Relaxed structures: Fm-3m Al(100) on Pnma Sb2Se3(100)

12 cells of Al(100) on 2 of Sb2Se3(100), with [010] along [010]; the film is strained by +0.4% and −2.5% in the plane and +1.4% along its normal. The learned potential PET-MAD placed the film on the substrate, for up to three pairs of terminations. DFT then relaxed up to 6 Å on each side of the interface, with the rest of the substrate held and the rest of the film rigid, and the same atoms of each slab alone.

The interface (Al72Sb32Se48), relaxed in r2SCAN+rVV10:
152
Lattice="7.983 0 0 0 11.6356 0 0 0 50.4" pbc="T T F"
Se 0.994 2.22 7.324
Se 4.985 2.22 7.324
Se 2.988 5.281 8.142
Se 6.979 5.281 8.142
Sb 2.986 0.526 8.197
Sb 6.977 0.526 8.197
Se 0.997 10.084 9.32
Se 4.989 10.084 9.32
Sb 0.992 4.043 9.386
Sb 4.984 4.043 9.386
Sb 2.988 7.879 10.303
Sb 6.979 7.879 10.303
Se 2.992 1.492 10.575
Se 6.983 1.492 10.575
Se 0.994 6.416 11.406
Se 4.985 6.416 11.406
Sb 0.993 11.212 11.649
Sb 4.984 11.212 11.649
Se 2.994 9.385 12.474
Se 6.985 9.385 12.474
Se 0.998 3.567 13.429
Se 4.989 3.567 13.429
Sb 2.994 5.378 14.208
Sb 6.985 5.378 14.208
Se 2.994 0.633 14.42
Se 6.985 0.633 14.42
Se 0.998 7.304 15.309
Se 4.989 7.304 15.309
Sb 0.998 1.996 15.59
Sb 4.989 1.996 15.59
Sb 2.994 9.64 16.309
Sb 6.985 9.64 16.309
Se 2.994 4.331 16.59
Se 6.985 4.331 16.59
Se 0.998 11.002 17.479
Se 4.989 11.002 17.479
Sb 0.998 6.258 17.691
Sb 4.989 6.258 17.691
Se 2.994 8.068 18.471
Se 6.985 8.068 18.471
Se 0.998 2.251 19.425
Se 4.989 2.251 19.425
Sb 2.994 0.44 20.204
Sb 6.985 0.44 20.204
Se 2.994 5.184 20.416
Se 6.985 5.184 20.416
Se 0.998 10.149 21.306
Se 4.989 10.149 21.306
Sb 0.998 3.822 21.586
Sb 4.989 3.822 21.586
Sb 2.994 7.814 22.306
Sb 6.985 7.814 22.306
Se 2.994 1.487 22.586
Se 6.985 1.487 22.586
Se 0.998 6.451 23.476
Se 4.989 6.451 23.476
Sb 0.998 11.196 23.688
Sb 4.989 11.196 23.688
Se 2.994 9.385 24.467
Se 6.985 9.385 24.467
Se 0.933 3.547 25.256
Se 4.953 3.615 25.381
Sb 6.991 5.14 26.107
Se 3.001 0.668 26.376
Sb 2.99 5.734 26.534
Se 6.832 0.48 26.553
Sb 1.034 2.147 27.468
Sb 4.852 2.183 27.585
Se 4.906 7.159 27.764
Se 1.155 7.446 27.756
Sb 3.126 8.935 28.281
Se 2.898 4.053 28.541
Se 6.972 4.155 28.492
Sb 6.755 10.431 28.597
Se 1.142 11.248 29.356
Se 5.108 0.019 30.272
Sb 0.992 4.964 30.998
Sb 5.007 4.996 30.994
Se 3.035 8.253 31.191
Se 7.038 8.254 31.199
Al 0.989 0.48 31.534
Al 0.988 7.242 32.631
Al 5.058 7.328 32.567
Al 7.665 10.045 32.691
Al 2.378 10.072 32.657
Al 5.027 10.903 32.696
Al 1.014 2.99 32.867
Al 4.995 3.089 32.935
Al 2.995 5.118 32.913
Al 7 5.1 32.941
Al 3.066 1.134 33.002
Al 6.944 1.152 33.017
Al 3.011 7.069 34.787
Al 7.005 7.06 34.818
Al 1.023 8.998 34.823
Al 5.007 8.971 34.759
Al 2.995 3.173 34.915
Al 7.011 3.175 34.924
Al 1.018 5.11 34.949
Al 4.998 5.114 34.946
Al 1.011 1.141 34.968
Al 5.005 1.196 34.999
Al 3.068 10.915 35.058
Al 6.949 10.914 35.059
Al 5.002 7.042 36.949
Al 3.018 1.242 37.038
Al 6.989 1.236 37.042
Al 1.007 3.159 36.994
Al 5.006 3.187 37.025
Al 3.004 5.111 37.005
Al 7.002 5.117 37.002
Al 1.018 7.036 36.956
Al 3.027 8.941 36.957
Al 6.988 8.942 36.96
Al 1.014 10.893 37.004
Al 5.003 10.901 37.029
Al 1.013 1.223 39.072
Al 5.004 1.223 39.072
Al 3.009 3.162 39.072
Al 7 3.162 39.072
Al 1.013 5.101 39.072
Al 5.004 5.101 39.072
Al 3.009 7.04 39.072
Al 7 7.04 39.072
Al 1.013 8.98 39.072
Al 5.004 8.98 39.072
Al 3.009 10.919 39.072
Al 7 10.919 39.072
Al 3.008 1.222 41.104
Al 6.999 1.222 41.104
Al 1.012 3.162 41.104
Al 5.003 3.162 41.104
Al 3.008 5.101 41.104
Al 6.999 5.101 41.104
Al 1.012 7.04 41.104
Al 5.003 7.04 41.104
Al 3.008 8.98 41.104
Al 6.999 8.98 41.104
Al 1.012 10.919 41.104
Al 5.003 10.919 41.104
Al 1.014 1.221 43.151
Al 5.006 1.221 43.151
Al 3.01 3.16 43.151
Al 7.001 3.16 43.151
Al 1.014 5.1 43.151
Al 5.006 5.1 43.151
Al 3.01 7.039 43.151
Al 7.001 7.039 43.151
Al 1.014 8.978 43.151
Al 5.006 8.978 43.151
Al 3.01 10.918 43.151
Al 7.001 10.918 43.151

The strained slab of Fm-3m Al(100) alone (Al72), relaxed in r2SCAN+rVV10:
72
Lattice="7.983 0 0 0 11.6356 0 0 0 24" pbc="T T F"
Al 3.003 1.198 6.905
Al 6.995 1.198 6.905
Al 1.008 3.137 6.905
Al 4.999 3.137 6.905
Al 3.003 5.076 6.905
Al 6.995 5.076 6.905
Al 1.008 7.016 6.905
Al 4.999 7.016 6.905
Al 3.003 8.955 6.905
Al 6.995 8.955 6.905
Al 1.008 10.894 6.905
Al 4.999 10.894 6.905
Al 1.005 1.198 8.952
Al 4.997 1.198 8.952
Al 3.001 3.138 8.952
Al 6.992 3.138 8.952
Al 1.005 5.077 8.952
Al 4.997 5.077 8.952
Al 3.001 7.016 8.952
Al 6.992 7.016 8.952
Al 1.005 8.955 8.952
Al 4.997 8.955 8.952
Al 3.001 10.895 8.952
Al 6.992 10.895 8.952
Al 3.001 1.198 10.983
Al 6.992 1.198 10.983
Al 1.005 3.137 10.983
Al 4.996 3.137 10.983
Al 3.001 5.076 10.983
Al 6.992 5.076 10.983
Al 1.005 7.016 10.983
Al 4.996 7.016 10.983
Al 3.001 8.955 10.983
Al 6.992 8.955 10.983
Al 1.005 10.894 10.983
Al 4.996 10.894 10.983
Al 1.005 1.198 13.016
Al 4.996 1.198 13.016
Al 3 3.137 13.016
Al 6.992 3.137 13.016
Al 1.005 5.077 13.016
Al 4.996 5.077 13.016
Al 3 7.016 13.016
Al 6.992 7.016 13.016
Al 1.005 8.955 13.016
Al 4.996 8.955 13.016
Al 3 10.894 13.016
Al 6.992 10.894 13.016
Al 2.999 1.198 15.047
Al 6.991 1.198 15.047
Al 1.004 3.137 15.047
Al 4.995 3.137 15.047
Al 2.999 5.076 15.047
Al 6.991 5.076 15.047
Al 1.004 7.016 15.047
Al 4.995 7.016 15.047
Al 2.999 8.955 15.047
Al 6.991 8.955 15.047
Al 1.004 10.894 15.047
Al 4.995 10.894 15.047
Al 1.006 1.196 17.095
Al 4.998 1.196 17.095
Al 3.002 3.136 17.095
Al 6.993 3.136 17.095
Al 1.006 5.075 17.095
Al 4.998 5.075 17.095
Al 3.002 7.014 17.095
Al 6.993 7.014 17.095
Al 1.006 8.954 17.095
Al 4.998 8.954 17.095
Al 3.002 10.893 17.095
Al 6.993 10.893 17.095
